Relaxed structures from a DFT study of these cases:
- N on O's site with added H near the interface of amorphous HfO2 on amorphous InGaZn4O7
- N on O's site near the interface of amorphous HfO2 on amorphous InGaZn4O7

They can include metastable forms and reference structures, such as a clean host or a free molecule. Learned potentials proposed many of the starting structures, and made any amorphous part.

A periodic cell (Ga11HHf40In11NO156Zn44, charge +2), relaxed in r2SCAN:
264
Lattice="11 0 0 0 11 0 0 0 26.5684" pbc="T T T"
O 4.411 8.624 0.102
O 10.959 7.128 0.54
O 2.97 6.474 0.636
In 1.48 2.53 0.841
O 6.776 8.977 0.906
O 9.721 9.502 0.876
Zn 0.142 10.809 1.034
Zn 7.34 7.115 1.101
O 6.175 5.553 1.297
O 1.894 9.996 1.313
Zn 2.871 8.378 1.41
Zn 5.885 1.808 1.452
O 1.294 4.491 1.468
O 5.176 10.987 1.508
In 7.987 10.518 1.581
O 10.857 1.58 2.009
Zn 4.419 5.994 1.962
Zn 3.324 0.06 2.129
Zn 10.158 7.917 2.177
O 7.789 1.452 2.277
O 2.616 1.851 2.473
Zn 5.536 9.144 2.487
O 5.378 3.259 2.595
O 8.896 4.125 2.655
Zn 6.923 4.369 2.676
Ga 9.292 2.361 2.753
O 8.412 7.248 2.777
O 4.23 7.804 2.84
Zn 1.45 5.167 3.23
O 3.434 5.422 3.606
O 7.035 9.955 3.577
Zn 0.969 1.823 3.716
In 3.709 3.207 3.746
O 0.09 6.496 3.651
O 10.242 9.159 3.915
O 3.953 10.554 3.992
In 9.037 5.693 4.115
Zn 5.75 0.197 4.393
O 1.694 3.514 4.441
Zn 8.181 8.655 4.426
O 9.933 1.858 4.494
O 7.087 4.858 4.611
Ga 3.619 7.063 4.557
O 2.168 8.335 4.556
Zn 10.1 10.925 4.711
Ga 0.381 7.936 4.776
O 4.997 2.026 5.035
O 1.245 0.282 5.095
Ga 2.708 10.013 5.167
Zn 6.335 3.336 5.414
O 8.25 7.178 5.667
O 5.023 7.37 5.702
Zn 1.017 4.649 5.934
O 10.022 4.929 5.866
Zn 9.537 3.032 6.082
Zn 6.503 6.125 6.065
O 8.869 10.39 6.116
O 2.326 6.058 6.288
O 5.963 10.808 6.4
O 0.06 7.915 6.584
Ga 1.152 1.306 6.659
O 7.743 2.38 6.727
Zn 4.652 1.289 6.783
O 5.352 4.48 6.846
Zn 5.32 8.949 6.771
O 0.412 2.942 6.938
O 3.233 9.456 6.892
Ga 7.643 0.461 6.953
In 9.443 6.538 7.318
O 2.83 1.099 7.42
Zn 3.693 5.249 7.419
Zn 10.137 9.528 7.358
Zn 1.958 7.615 7.555
O 0.115 0.217 7.741
O 7.618 5.504 7.981
In 6.639 3.602 8.33
O 6.306 8.304 8.386
O 5.229 2.007 8.526
Ga 2.607 10.398 8.479
Zn 0.605 3.849 8.725
O 7.639 0.213 8.774
O 2.577 4.095 8.826
O 10.645 5.537 8.755
O 3.502 6.859 8.822
O 9.353 8.363 8.764
O 1.458 8.989 8.92
Zn 3.247 2.296 9.151
Ga 0.194 0.883 9.468
Zn 4.599 8.322 9.481
Zn 5.73 0.482 9.611
In 6.691 6.406 9.614
O 4.171 10.215 9.595
O 1.989 0.7 9.838
In 7.649 9.299 9.831
O 10.657 2.561 9.852
O 5.317 4.833 10.021
In 10.857 8.902 10.305
O 7.407 3.07 10.355
In 3.274 5.465 10.373
O 10.026 10.867 10.423
Zn 8.276 1.307 10.459
Ga 10.177 5.867 10.469
O 8.342 6.07 10.936
O 6.011 7.925 10.911
O 3.984 2.001 10.998
Zn 5.525 3.163 11.061
O 6.873 0 11.171
O 0.38 7.084 11.169
O 8.857 8.817 11.532
In 3.297 10.937 11.516
Zn 8.326 4.216 11.71
Zn 10.722 2.597 11.812
O 10.318 4.508 11.751
O 2.276 4.543 11.946
O 1.54 9.802 11.977
O 3.62 6.863 12.095
Zn 1.978 7.951 12.133
Zn 2.727 2.675 12.339
Zn 9.293 10.579 12.272
O 9.056 1.568 12.442
Zn 8.153 7.35 12.605
Ga 5.098 7.878 12.608
O 4.694 9.695 12.583
O 1.022 1.832 12.997
Zn 6.391 10.691 13.04
H 6.543 3.303 13.137
O 5.566 3.377 13.062
Zn 0.191 5.6 13.099
O 3.712 0.909 13.498
Zn 2.961 5.41 13.538
O 6.368 6.814 13.499
O 8.027 3.987 13.638
Zn 0.985 10.897 13.703
O 1.39 7.066 13.764
O 9.517 6.636 13.891
O 10.151 9.961 13.907
Ga 8.351 2.187 14.096
O 7.283 9.323 14.189
O 3.023 3.329 14.271
Zn 6.216 4.985 14.333
Zn 10.726 8.122 14.353
N 6.704 1.183 14.482
Zn 3.963 10.209 14.522
O 10.879 4.242 14.654
Hf 4.713 2.165 14.77
O 4.476 8.262 14.762
O 2.06 9.733 14.923
Hf 1.216 2.777 14.956
O 9.385 1.44 15.447
Hf 9.255 5.243 15.428
O 3.099 5.83 15.412
Hf 8.75 10.256 15.396
Hf 2.522 7.778 15.498
Hf 6.508 7.839 15.532
O 1.072 0.969 15.639
O 7.318 5.931 15.73
O 7.059 0.575 15.814
O 5.229 3.934 15.851
O 0.595 7.759 16.134
O 4.496 0.779 16.188
O 8.467 8.346 16.195
O 8.228 3.719 16.275
O 10.307 9.944 16.59
O 1.927 3.415 16.772
O 5.318 6.575 17.025
O 5.87 9.148 16.966
Hf 1.337 10.434 16.953
Hf 3.441 4.783 17.109
O 9.799 5.985 17.196
O 2.852 8.857 17.233
Hf 8.87 2.097 17.392
Hf 6.668 4.747 17.451
Hf 10.154 8.008 17.507
Hf 5.796 0.126 17.584
O 2.134 0.792 18.137
O 7.819 0.36 18.235
O 10.443 0.977 18.199
O 10.246 3.487 18.182
Hf 4.472 7.982 18.192
O 2.98 6.319 18.312
O 7.339 2.991 18.435
O 4.912 4.227 18.417
Hf 1.024 2.367 18.502
O 0.355 9.432 18.667
O 7.67 5.904 18.796
O 8.776 8.71 18.9
O 4.755 9.965 18.919
O 5.249 1.541 19.211
O 2.351 3.894 19.206
Hf 9.568 5.184 19.252
O 0.277 6.876 19.285
Hf 9.482 10.609 19.467
O 5.63 7.507 19.818
Hf 4.182 3.296 20.082
Hf 1.833 5.723 20.116
Hf 7.682 7.749 20.288
Hf 7.186 2.157 20.382
Hf 1.119 8.838 20.413
Hf 4.405 0.024 20.537
O 8.996 1.252 20.54
O 0.702 2.054 20.493
O 8.639 3.799 20.503
O 2.769 7.611 20.633
O 2.438 10.367 20.579
O 10.988 4.705 20.727
O 9.024 6.488 20.947
O 10.903 10.416 21.029
O 5.877 3.537 21.113
O 3.396 1.722 21.158
O 3.58 5.025 21.184
O 8.392 9.6 21.218
O 6.28 0.508 21.304
Hf 10.07 2.788 21.519
Hf 4.719 7.44 21.68
Hf 1.619 0.776 21.852
O 4.74 9.514 21.878
O 10.992 8.024 22.041
O 6.746 8.049 22.14
O 1.419 5.961 22.308
Hf 10.213 5.937 22.512
O 7.802 2.53 22.592
O 5.784 5.944 22.616
Hf 6.641 10.088 22.695
Hf 9.941 9.889 22.842
O 10.833 1.202 22.885
O 1.745 3.241 22.913
Hf 6.57 4.131 22.995
O 1.616 9.757 23.006
Hf 2.951 4.68 23.137
O 10.309 3.964 23.173
O 3.595 7.33 23.359
O 8.293 5.514 23.453
Hf 1.564 7.734 23.461
O 8.331 10.925 23.518
O 4.643 3.528 23.629
O 8.877 8.287 23.748
O 2.363 1.01 23.794
Hf 7.132 7.129 24.092
O 5.758 0.627 24.162
Hf 0.546 2.48 24.478
O 10.967 6.748 24.456
O 6.095 8.928 24.481
Hf 7.759 1.513 24.645
Hf 4.083 1.916 24.846
O 2.458 5.7 24.832
O 10.786 9.72 24.752
Zn 9.164 4.151 24.902
O 7.213 3.589 24.953
Hf 1.863 10.447 25.046
O 9.557 2.112 25.066
O 5.625 6.122 25.224
O 2.153 8.418 25.281
Hf 3.929 7.157 25.463
O 2.42 2.943 25.57
Hf 9.868 8.133 25.647
O 3.706 0.055 25.738
O 0.005 4.124 25.713
O 8.195 7.054 25.9
O 0.821 0.922 26.038
Hf 5.58 10.191 26.051
O 7.317 0.371 26.276
Zn 5.932 4.411 26.255
O 5.153 2.604 26.364
Hf 1.108 5.658 26.405

A periodic cell (Ga11HHf40In11NO156Zn44, charge +2), relaxed in r2SCAN:
264
Lattice="11 0 0 0 11 0 0 0 26.5684" pbc="T T T"
O 4.402 8.601 0.087
O 10.95 7.116 0.531
O 2.958 6.457 0.627
In 1.481 2.518 0.831
O 6.756 8.967 0.925
O 9.717 9.49 0.878
Zn 0.136 10.802 1.04
Zn 7.33 7.109 1.106
O 6.169 5.543 1.297
O 1.89 9.986 1.305
Zn 2.869 8.367 1.409
Zn 5.878 1.796 1.458
O 1.272 4.479 1.456
O 5.167 10.978 1.498
In 7.981 10.502 1.587
O 10.856 1.574 2.01
Zn 4.418 6.004 1.965
Zn 3.316 0.055 2.127
Zn 10.162 7.911 2.175
O 7.792 1.445 2.266
O 2.615 1.85 2.467
Zn 5.519 9.148 2.518
O 5.383 3.246 2.6
O 8.893 4.125 2.653
Zn 6.919 4.366 2.684
Ga 9.29 2.36 2.753
O 8.414 7.249 2.772
O 4.21 7.803 2.845
Zn 1.447 5.172 3.212
O 3.43 5.418 3.595
O 0.099 6.52 3.639
O 7.029 9.963 3.588
Zn 0.966 1.83 3.717
In 3.71 3.209 3.747
O 10.236 9.179 3.919
O 3.966 10.564 3.989
In 9.043 5.697 4.11
Zn 5.757 0.227 4.406
O 1.692 3.523 4.429
Zn 8.185 8.659 4.414
O 9.931 1.874 4.498
O 7.092 4.866 4.613
Ga 3.594 7.046 4.586
O 2.169 8.358 4.565
Zn 10.099 10.942 4.725
Ga 0.383 7.96 4.774
O 1.255 0.303 5.11
O 4.992 2.045 5.051
Ga 2.72 10.033 5.171
Zn 6.338 3.353 5.44
O 8.272 7.191 5.657
O 5.036 7.383 5.683
Zn 1.039 4.672 5.92
O 10.045 4.95 5.854
Zn 9.543 3.058 6.09
Zn 6.516 6.14 6.062
O 8.894 10.426 6.152
O 2.363 6.086 6.251
O 5.981 10.848 6.406
O 0.084 7.941 6.589
Ga 1.166 1.332 6.675
Zn 5.344 8.978 6.726
Zn 4.662 1.316 6.809
O 7.747 2.414 6.75
O 0.431 2.975 6.934
O 5.343 4.489 6.852
O 3.258 9.489 6.897
Ga 7.66 0.495 6.977
In 9.465 6.561 7.311
O 2.839 1.13 7.445
Zn 3.705 5.29 7.442
Zn 10.173 9.563 7.384
Zn 1.978 7.677 7.543
O 0.136 0.262 7.776
O 7.631 5.512 7.936
O 6.331 8.343 8.327
In 6.612 3.635 8.366
Ga 2.637 10.455 8.495
O 5.22 2.026 8.565
Zn 0.608 3.859 8.726
O 10.643 5.539 8.745
O 7.65 0.261 8.8
O 3.477 6.905 8.798
O 9.37 8.387 8.767
O 2.579 4.128 8.876
O 1.468 9.066 8.915
Zn 3.294 2.347 9.225
Zn 4.61 8.366 9.413
Ga 0.225 0.91 9.51
In 6.723 6.463 9.542
O 4.18 10.258 9.625
Zn 5.744 0.522 9.669
In 7.677 9.336 9.829
O 2.039 0.79 9.891
O 10.658 2.586 9.865
O 5.312 4.913 9.938
In 10.884 8.928 10.323
O 7.374 3.111 10.424
In 3.237 5.532 10.387
Zn 8.279 1.341 10.493
Ga 10.211 5.878 10.471
O 10.059 10.89 10.457
O 6.04 7.992 10.817
O 8.36 6.081 10.891
O 4.071 2.099 11.125
O 0.464 7.086 11.092
O 6.9 0.002 11.195
Zn 5.541 3.353 11.171
O 8.902 8.833 11.531
In 3.283 10.979 11.565
Zn 8.336 4.262 11.746
Zn 10.722 2.628 11.826
O 10.335 4.54 11.772
O 2.239 4.629 12.033
O 3.679 6.926 12.032
O 1.53 9.826 11.992
Zn 2.023 7.978 12.128
Zn 9.318 10.574 12.327
O 9.068 1.573 12.426
Zn 2.706 2.728 12.356
H 5.657 5.411 12.532
Ga 5.16 7.958 12.509
Zn 8.249 7.33 12.557
O 4.702 9.732 12.583
O 5.272 4.569 12.838
O 1.024 1.85 13.005
Zn 0.43 5.541 13.062
Zn 6.365 10.746 13.055
O 6.495 7.068 13.421
Zn 3.378 5.267 13.529
O 3.632 0.823 13.589
O 8.111 4.012 13.671
O 1.381 7.143 13.732
Zn 0.934 10.888 13.746
O 9.557 6.625 13.861
Ga 8.283 2.185 14.014
O 10.086 9.98 13.998
N 6.511 1.434 14.24
O 3.115 3.246 14.287
Zn 10.706 8.139 14.358
O 7.202 9.572 14.416
Zn 6.363 4.535 14.495
Zn 3.899 10.086 14.543
O 10.925 4.236 14.674
O 4.442 8.191 14.77
Hf 4.609 1.928 15.001
Hf 1.268 2.787 14.954
O 1.974 9.687 14.959
O 9.169 1.356 15.425
Hf 9.274 5.256 15.364
O 3.109 5.764 15.384
Hf 2.466 7.693 15.454
Hf 6.505 7.803 15.46
O 7.262 5.865 15.649
Hf 8.726 10.258 15.618
O 1.016 1.001 15.673
O 6.577 1.086 15.707
O 5.202 3.768 15.93
O 0.571 7.518 16.121
O 8.476 8.249 16.194
O 4.168 0.453 16.282
O 8.233 3.728 16.286
O 10.415 9.808 16.576
O 1.996 3.374 16.783
O 5.851 9.094 16.942
O 5.317 6.494 17.027
Hf 1.398 10.428 16.968
Hf 3.475 4.776 17.108
O 9.724 5.914 17.206
O 2.824 8.794 17.223
Hf 8.85 2.103 17.376
Hf 5.732 0.053 17.511
Hf 6.681 4.737 17.468
Hf 10.2 7.907 17.506
O 7.914 0.149 17.719
O 10.46 0.929 18.131
O 2.146 0.776 18.204
O 10.248 3.456 18.203
Hf 4.462 7.941 18.156
O 2.982 6.289 18.33
O 7.335 2.912 18.442
Hf 1.021 2.345 18.49
O 4.927 4.211 18.45
O 0.398 9.377 18.686
O 7.648 5.873 18.821
O 8.805 8.668 18.892
O 4.754 9.923 18.907
O 5.287 1.48 19.183
O 2.329 3.872 19.227
Hf 9.569 5.161 19.245
O 0.235 6.779 19.238
Hf 9.545 10.55 19.402
O 5.615 7.486 19.807
Hf 4.157 3.298 20.086
Hf 1.809 5.696 20.116
O 8.939 1.227 20.348
Hf 7.677 7.727 20.273
Hf 7.149 2.168 20.412
Hf 4.416 0.006 20.517
O 0.672 2.028 20.479
O 8.611 3.79 20.512
Hf 1.147 8.851 20.451
O 2.446 10.367 20.603
O 10.967 4.668 20.74
O 2.746 7.579 20.655
O 9.012 6.468 20.951
O 10.878 10.41 21.003
O 3.405 1.705 21.143
O 5.843 3.538 21.132
O 3.563 4.999 21.195
O 8.376 9.583 21.198
O 6.27 0.499 21.315
Hf 10.035 2.76 21.497
Hf 4.717 7.41 21.671
Hf 1.617 0.794 21.849
O 4.748 9.487 21.854
O 10.986 7.992 22.024
O 6.745 8.016 22.132
O 1.402 5.92 22.312
Hf 10.197 5.906 22.508
O 7.808 2.504 22.565
O 5.783 5.921 22.622
Hf 6.646 10.053 22.677
Hf 9.941 9.863 22.831
O 10.808 1.175 22.866
O 1.729 3.179 22.88
Hf 6.558 4.112 23.003
O 1.567 9.729 22.984
Hf 2.921 4.63 23.139
O 10.294 3.922 23.156
O 3.593 7.322 23.355
O 8.289 5.485 23.469
Hf 1.558 7.699 23.451
O 8.329 10.905 23.502
O 4.628 3.507 23.63
O 8.874 8.266 23.736
O 2.359 0.975 23.789
Hf 7.127 7.113 24.091
O 5.751 0.617 24.166
Hf 0.521 2.454 24.47
O 10.957 6.731 24.451
O 6.101 8.916 24.472
Hf 7.748 1.475 24.646
Hf 4.08 1.89 24.849
O 2.443 5.683 24.817
O 10.767 9.717 24.754
O 7.197 3.549 24.948
Zn 9.149 4.125 24.895
Hf 1.847 10.425 25.04
O 9.545 2.088 25.066
O 5.62 6.1 25.223
O 2.139 8.399 25.268
O 2.403 2.932 25.543
Hf 3.92 7.133 25.455
Hf 9.86 8.122 25.643
O 3.694 0.031 25.735
O 10.993 4.109 25.693
O 8.182 7.058 25.901
O 0.815 0.908 26.033
Hf 5.571 10.169 26.055
O 7.318 0.34 26.272
Zn 5.921 4.392 26.261
O 5.131 2.591 26.372
Hf 1.095 5.645 26.394

A periodic cell (Ga11HHf40In11NO156Zn44, charge +1, net moment 1 μB), relaxed in r2SCAN:
264
Lattice="11 0 0 0 11 0 0 0 26.5684" pbc="T T T"
O 4.383 8.595 0.155
O 10.947 7.098 0.542
O 2.943 6.461 0.674
In 1.476 2.479 0.845
O 9.724 9.48 0.846
O 6.774 8.953 0.916
Zn 0.179 10.752 1.05
Zn 7.343 7.093 1.111
O 6.178 5.532 1.318
Zn 5.904 1.774 1.428
O 1.284 4.443 1.48
Zn 2.861 8.345 1.475
O 5.165 10.962 1.525
O 1.857 9.934 1.557
In 7.998 10.496 1.57
O 10.867 1.545 2.019
Zn 4.431 6.001 1.975
Zn 3.33 0.037 2.177
Zn 10.177 7.914 2.168
O 7.81 1.425 2.298
O 2.632 1.841 2.479
Zn 5.545 9.128 2.512
O 5.411 3.22 2.586
O 8.911 4.108 2.669
Zn 6.936 4.347 2.691
Ga 9.31 2.343 2.763
O 8.434 7.241 2.778
O 4.253 7.782 2.888
Zn 1.478 5.152 3.222
O 3.457 5.4 3.615
O 0.125 6.494 3.645
O 7.059 9.945 3.578
Zn 0.992 1.82 3.717
In 3.743 3.195 3.739
O 10.263 9.159 3.904
O 4.009 10.563 4.026
In 9.062 5.692 4.113
Zn 5.807 0.226 4.386
Zn 8.214 8.656 4.425
O 9.966 1.864 4.507
O 1.727 3.503 4.45
O 7.107 4.868 4.618
Ga 3.632 7.029 4.607
O 2.201 8.335 4.585
Zn 10.144 10.926 4.705
Ga 0.411 7.943 4.76
O 5.039 2.045 5.039
O 1.278 0.282 5.101
Ga 2.747 10.016 5.172
Zn 6.373 3.353 5.459
O 8.289 7.183 5.667
O 5.059 7.366 5.725
Zn 1.066 4.669 5.923
O 10.068 4.948 5.86
Zn 9.575 3.057 6.091
Zn 6.543 6.132 6.082
O 8.918 10.399 6.113
O 2.393 6.076 6.271
O 6.028 10.841 6.397
O 0.102 7.925 6.572
Ga 1.191 1.335 6.65
O 7.78 2.42 6.736
Zn 5.387 8.979 6.73
Zn 4.685 1.296 6.775
Ga 7.711 0.503 6.938
O 0.461 2.977 6.939
O 5.368 4.493 6.873
O 3.308 9.48 6.889
In 9.486 6.553 7.317
O 2.864 1.126 7.412
Zn 10.212 9.557 7.356
Zn 3.731 5.292 7.476
Zn 2.009 7.659 7.531
O 0.13 0.279 7.734
O 7.651 5.509 7.973
O 6.372 8.336 8.343
In 6.611 3.636 8.396
O 5.245 2.013 8.52
Ga 2.679 10.446 8.467
Zn 0.646 3.862 8.726
O 9.412 8.377 8.745
O 7.738 0.282 8.758
O 10.674 5.538 8.75
O 3.495 6.894 8.844
O 2.609 4.139 8.882
O 1.487 9.064 8.85
Zn 3.322 2.349 9.207
Zn 4.65 8.346 9.42
Ga 0.263 0.904 9.469
Zn 5.799 0.518 9.59
In 6.758 6.45 9.594
O 4.235 10.247 9.576
O 2.071 0.757 9.847
In 7.729 9.335 9.791
O 10.738 2.579 9.881
O 5.326 4.92 9.99
In 10.943 8.901 10.284
O 7.353 3.126 10.43
In 3.254 5.505 10.434
O 10.139 10.846 10.414
Zn 8.273 1.367 10.457
Ga 10.274 5.874 10.485
O 6.061 7.979 10.846
O 8.425 6.093 10.904
O 4.045 2.133 11.063
O 0.546 7.076 11.075
O 6.935 10.956 11.102
Zn 5.508 3.443 11.3
O 8.94 8.832 11.507
In 3.396 10.997 11.5
Zn 8.411 4.243 11.684
Zn 10.797 2.609 11.842
O 10.417 4.532 11.769
O 1.647 9.781 11.893
O 2.266 4.582 12.093
O 3.711 6.866 12.107
Zn 2.075 7.933 12.129
Zn 9.359 10.61 12.233
O 9.118 1.606 12.318
Zn 2.724 2.653 12.463
Ga 5.174 7.94 12.53
Zn 8.272 7.361 12.562
O 4.724 9.731 12.579
H 6.425 2.027 12.791
Zn 6.399 10.733 12.982
Zn 0.565 5.483 13.078
O 0.976 1.772 13.16
O 5.12 4.017 13.154
O 6.494 6.998 13.444
O 3.669 0.951 13.465
Zn 1.05 10.788 13.517
O 8.209 4.104 13.614
Zn 3.49 5.153 13.588
N 6.556 1.603 13.714
O 1.37 7.199 13.774
O 9.545 6.661 13.893
O 10.212 9.996 13.873
Ga 8.34 2.256 13.952
Zn 6.468 5.036 14.038
O 7.205 9.509 14.273
O 2.913 3.22 14.442
Zn 10.706 8.136 14.352
Zn 4.036 10.313 14.607
Hf 4.76 2.266 14.731
O 10.981 4.313 14.678
O 4.473 8.319 14.761
O 2.065 9.923 14.97
Hf 1.103 2.729 15.089
O 9.463 1.545 15.239
Hf 9.274 5.249 15.356
O 3.122 5.849 15.392
Hf 2.57 7.778 15.389
Hf 8.749 10.319 15.367
Hf 6.511 7.851 15.521
O 7.277 5.902 15.642
O 4.74 0.726 16.046
O 5.148 3.825 16.005
O 8.478 8.347 16.123
O 0.644 7.998 16.182
O 8.226 3.732 16.259
O 7.514 0.514 16.448
O 1.011 1.19 16.378
O 10.242 10.02 16.625
O 1.875 3.525 16.844
Hf 1.27 10.215 16.947
O 5.328 6.558 17
O 5.903 9.113 17.004
Hf 3.45 4.778 17.113
O 9.825 6.019 17.137
O 2.897 8.796 17.187
Hf 8.728 2.026 17.289
Hf 6.628 4.706 17.4
Hf 10.073 8.014 17.487
Hf 5.859 0.09 17.663
O 10.274 3.508 18.092
Hf 4.48 7.943 18.187
O 2.121 0.582 18.298
O 10.174 1.019 18.348
Hf 0.915 2.334 18.412
O 7.258 2.908 18.365
O 2.982 6.28 18.367
O 4.895 4.272 18.494
O 7.686 5.841 18.748
O 0.317 9.373 18.661
O 7.549 0.373 18.923
O 8.729 8.672 18.915
O 4.766 9.89 18.957
O 5.103 1.498 19.199
Hf 9.56 5.118 19.217
O 2.293 3.787 19.274
O 0.266 6.846 19.338
Hf 9.359 10.603 19.593
O 5.612 7.418 19.832
Hf 4.175 3.235 20.085
Hf 1.823 5.649 20.129
Hf 7.643 7.685 20.306
Hf 7.205 2.01 20.355
O 8.656 3.64 20.398
Hf 1.047 8.738 20.409
O 0.643 1.982 20.454
O 2.371 10.338 20.457
Hf 4.359 10.974 20.546
O 10.945 4.668 20.742
O 2.714 7.571 20.685
O 8.977 1.119 20.867
O 8.966 6.397 20.949
O 5.881 3.427 21.113
O 10.871 10.333 21.059
O 3.345 1.661 21.185
O 3.574 5.012 21.204
O 8.335 9.508 21.273
O 6.171 0.494 21.401
Hf 10.059 2.73 21.542
Hf 4.672 7.359 21.681
Hf 1.579 0.721 21.812
O 4.673 9.444 21.884
O 10.933 7.97 22.066
O 6.685 7.991 22.164
O 1.386 5.914 22.328
Hf 10.191 5.883 22.505
O 5.751 5.879 22.641
O 7.796 2.506 22.664
Hf 6.55 10.037 22.736
Hf 9.851 9.849 22.838
O 10.847 1.154 22.92
O 1.72 3.24 22.937
O 1.686 9.698 22.934
Hf 6.528 4.058 22.993
O 10.284 3.918 23.194
Hf 2.943 4.666 23.157
O 3.562 7.237 23.373
O 8.267 5.471 23.459
Hf 1.536 7.699 23.452
O 4.612 3.471 23.638
O 8.261 10.866 23.558
O 2.365 0.982 23.759
O 8.821 8.249 23.776
Hf 7.09 7.066 24.102
O 5.708 0.567 24.215
Hf 0.532 2.454 24.482
O 10.948 6.704 24.468
O 6.025 8.868 24.514
Hf 7.744 1.493 24.652
O 10.804 9.637 24.686
Hf 4.057 1.867 24.854
Zn 9.131 4.119 24.909
O 2.449 5.65 24.88
O 7.179 3.56 24.986
Hf 1.846 10.42 24.961
O 9.54 2.064 25.089
O 5.587 6.092 25.258
O 2.155 8.407 25.265
Hf 3.897 7.141 25.49
O 2.385 2.89 25.577
Hf 9.847 8.084 25.636
O 10.972 4.086 25.734
O 3.65 0.007 25.763
O 8.183 6.995 25.909
O 0.819 0.845 26.036
Hf 5.543 10.161 26.079
O 7.27 0.371 26.309
Zn 5.902 4.382 26.279
O 5.105 2.58 26.377
Hf 1.084 5.614 26.421
